Relaxed structures: Hf4NiGe4

In Hf4NiGe4, one Hf atom in 12 (14-fold site) was replaced by V, Zr or W. All runs used one cell of 27 atoms, in which the atoms and the lattice relaxed.

Hf4NiGe4 (C2/m), relaxed in PBEsol:
{"group": "C2/m", "cell": {"a": 9.818, "b": 3.727, "c": 8.801, "beta": 109.66}, "sites": [["Ge", "4i", 0.0351, 0.5, 0.8546], ["Ge", "4i", 0.1241, 0.5, 0.6132], ["Hf", "4i", 0.1042, 0, 0.3787], ["Hf", "4i", 0.2483, 0, 0.848], ["Ni", "2a", 0, 0, 0]]}

V substituting for Hf (14-fold site) in Hf4NiGe4 (C2/m), 1 in 12, relaxed in r2SCAN:
27
Lattice="4.9062 -5.6173 -0.0294 -4.9062 -5.6173 0.0294 2.9678 0 -8.301" pbc="T T T"
Ni 2.965 0 -8.292
Ge 2.193 -5.617 -7.167
Ge 2.193 -9.365 -7.087
Hf 0.099 -7.467 -7.051
Hf 4.981 -5.617 -7.052
Hf 0.099 -3.768 -7.051
Ge 2.193 -1.87 -7.087
Hf 2.87 -7.492 -5.155
Hf 2.87 -3.742 -5.155
Ge 0.617 -9.36 -5.082
Hf -2.039 -5.617 -5.13
Ge 0.606 -5.617 -5.091
Ge 0.617 -1.875 -5.082
Ge 2.391 -9.417 -3.159
Ge 2.358 -5.617 -3.222
Hf 5.018 -5.617 -3.154
Ge 2.391 -1.818 -3.159
Hf 0.112 -7.507 -3.139
Hf 0.112 -3.728 -3.139
Hf 2.877 -7.469 -1.282
Hf 2.877 -3.765 -1.282
Ge 0.797 -9.399 -1.21
V -2.085 -5.617 -1.214
Ge 0.682 -5.617 -1.212
Ge 0.797 -1.835 -1.21
Ni -0.005 -7.519 -0.026
Ni -0.005 -3.716 -0.026

V substituting for Hf (14-fold site) in Hf4NiGe4 (C2/m), 1 in 12, relaxed in PBEsol:
27
Lattice="4.8797 -5.5817 -0.0319 -4.8797 -5.5817 0.0319 2.9564 0 -8.2598" pbc="T T T"
Ni -1.922 -5.582 -8.214
Ge 2.176 -5.582 -7.13
Ge 2.183 -9.304 -7.049
Hf 0.097 -7.427 -7.008
Hf 4.955 -5.582 -7.021
Hf 0.097 -3.736 -7.008
Ge 2.183 -1.859 -7.049
Ge 0.615 -9.304 -5.053
Hf 2.854 -7.444 -5.13
Hf -2.023 -5.582 -5.104
Ge 0.607 -5.582 -5.066
Hf 2.854 -3.719 -5.13
Ge 0.615 -1.859 -5.053
Ge 2.346 -5.582 -3.204
Ge 2.381 -9.358 -3.148
Hf 0.115 -7.46 -3.123
Hf 4.99 -5.582 -3.142
Hf 0.115 -3.703 -3.123
Ge 2.381 -1.805 -3.148
Hf 2.866 -7.424 -1.275
Hf 2.866 -3.739 -1.275
Ge 0.8 -9.341 -1.205
V -2.067 -5.582 -1.216
Ge 0.683 -5.582 -1.21
Ge 0.8 -1.822 -1.205
Ni -0.007 -7.469 -0.028
Ni -0.007 -3.694 -0.028

Zr substituting for Hf (14-fold site) in Hf4NiGe4 (C2/m), 1 in 12, relaxed in r2SCAN:
27
Lattice="4.9409 -5.6318 -0.0114 -4.9409 -5.6318 0.0114 2.9581 0 -8.3459" pbc="T T T"
Ni 2.974 -7.509 -8.334
Ni 2.974 -3.754 -8.334
Ge 2.184 -9.385 -7.135
Hf 0.055 -7.513 -7.067
Ge 2.185 -5.632 -7.134
Hf 5.002 -5.632 -7.081
Hf 0.055 -3.75 -7.067
Ge 2.184 -1.879 -7.135
Hf 2.87 -7.506 -5.189
Hf -2.073 -5.632 -5.175
Hf 2.87 -3.758 -5.189
Ge 0.588 -9.387 -5.115
Ge 0.588 -5.632 -5.116
Ge 0.588 -1.876 -5.115
Ge 2.369 -9.377 -3.236
Hf 0.091 -7.51 -3.162
Ge 2.372 -5.632 -3.23
Hf 5.031 -5.632 -3.17
Hf 0.091 -3.754 -3.162
Ge 2.369 -1.887 -3.236
Hf 2.898 -7.507 -1.276
Zr -2.044 -5.632 -1.271
Hf 2.898 -3.757 -1.276
Ge 0.768 -9.384 -1.21
Ge 0.776 -5.632 -1.211
Ge 0.768 -1.88 -1.21
Ni 4.923 -5.632 -0.016

Zr substituting for Hf (14-fold site) in Hf4NiGe4 (C2/m), 1 in 12, relaxed in PBEsol:
27
Lattice="4.9136 -5.5966 -0.012 -4.9136 -5.5966 0.012 2.9429 0 -8.2989" pbc="T T T"
Ni 2.958 -7.463 -8.289
Ni 2.958 -3.73 -8.289
Ge 2.17 -9.327 -7.091
Ge 2.17 -5.597 -7.093
Ge 2.17 -1.867 -7.091
Hf 0.053 -7.466 -7.028
Hf 4.972 -5.597 -7.043
Hf 0.053 -3.728 -7.028
Hf 2.853 -7.459 -5.16
Hf 2.853 -3.734 -5.16
Ge 0.585 -9.329 -5.085
Hf -2.062 -5.597 -5.144
Ge 0.584 -5.597 -5.086
Ge 0.585 -1.864 -5.085
Ge 2.357 -9.319 -3.217
Ge 2.359 -5.597 -3.213
Hf 5.004 -5.597 -3.152
Ge 2.357 -1.874 -3.217
Hf 0.091 -7.463 -3.144
Hf 0.091 -3.73 -3.144
Hf 2.885 -7.46 -1.268
Zr -2.03 -5.597 -1.263
Hf 2.885 -3.733 -1.268
Ge 0.768 -9.326 -1.207
Ge 0.773 -5.597 -1.208
Ge 0.768 -1.867 -1.207
Ni 4.9 -5.597 -0.016

W substituting for Hf (14-fold site) in Hf4NiGe4 (C2/m), 1 in 12, relaxed in r2SCAN:
27
Lattice="4.9028 -5.6174 -0.0315 -4.9028 -5.6174 0.0315 2.9695 0 -8.3068" pbc="T T T"
Ni -1.898 -5.617 -8.266
Ge 2.204 -9.368 -7.091
Hf 0.116 -7.454 -7.073
Ge 2.236 -5.617 -7.13
Hf 4.999 -5.617 -7.059
Hf 0.116 -3.781 -7.073
Ge 2.204 -1.867 -7.091
Hf 2.868 -7.499 -5.154
Hf 2.868 -3.736 -5.154
Ge 0.613 -9.356 -5.091
Hf -2.04 -5.617 -5.129
Ge 0.6 -5.617 -5.093
Ge 0.613 -1.879 -5.091
Ge 2.384 -9.408 -3.168
Ge 2.362 -5.617 -3.229
Hf 5.019 -5.617 -3.153
Ge 2.384 -1.827 -3.168
Hf 0.112 -7.502 -3.138
Hf 0.112 -3.733 -3.138
Hf 2.87 -7.479 -1.283
Hf 2.87 -3.756 -1.283
Ge 0.774 -9.384 -1.217
W -2.075 -5.617 -1.175
Ge 0.704 -5.617 -1.205
Ge 0.774 -1.851 -1.217
Ni -0.042 -7.511 -0.042
Ni -0.042 -3.724 -0.042

W substituting for Hf (14-fold site) in Hf4NiGe4 (C2/m), 1 in 12, relaxed in PBEsol:
27
Lattice="4.878 -5.5825 -0.0312 -4.878 -5.5825 0.0312 2.9542 0 -8.2612" pbc="T T T"
Ni -1.884 -5.582 -8.216
Ge 2.19 -9.31 -7.05
Ge 2.215 -5.582 -7.088
Ge 2.19 -1.855 -7.05
Hf 0.11 -7.413 -7.029
Hf 4.969 -5.582 -7.021
Hf 0.11 -3.752 -7.029
Ge 0.609 -9.3 -5.06
Hf 2.853 -7.452 -5.126
Hf -2.026 -5.582 -5.102
Ge 0.601 -5.582 -5.065
Hf 2.853 -3.713 -5.126
Ge 0.609 -1.865 -5.06
Ge 2.371 -9.347 -3.156
Ge 2.35 -5.582 -3.209
Ge 2.371 -1.818 -3.156
Hf 0.11 -7.453 -3.12
Hf 4.992 -5.582 -3.135
Hf 0.11 -3.712 -3.12
Hf 2.859 -7.433 -1.275
Hf 2.859 -3.732 -1.275
Ge 0.775 -9.324 -1.212
W -2.059 -5.582 -1.18
Ge 0.709 -5.582 -1.202
Ge 0.775 -1.841 -1.212
Ni -0.047 -7.461 -0.044
Ni -0.047 -3.704 -0.044
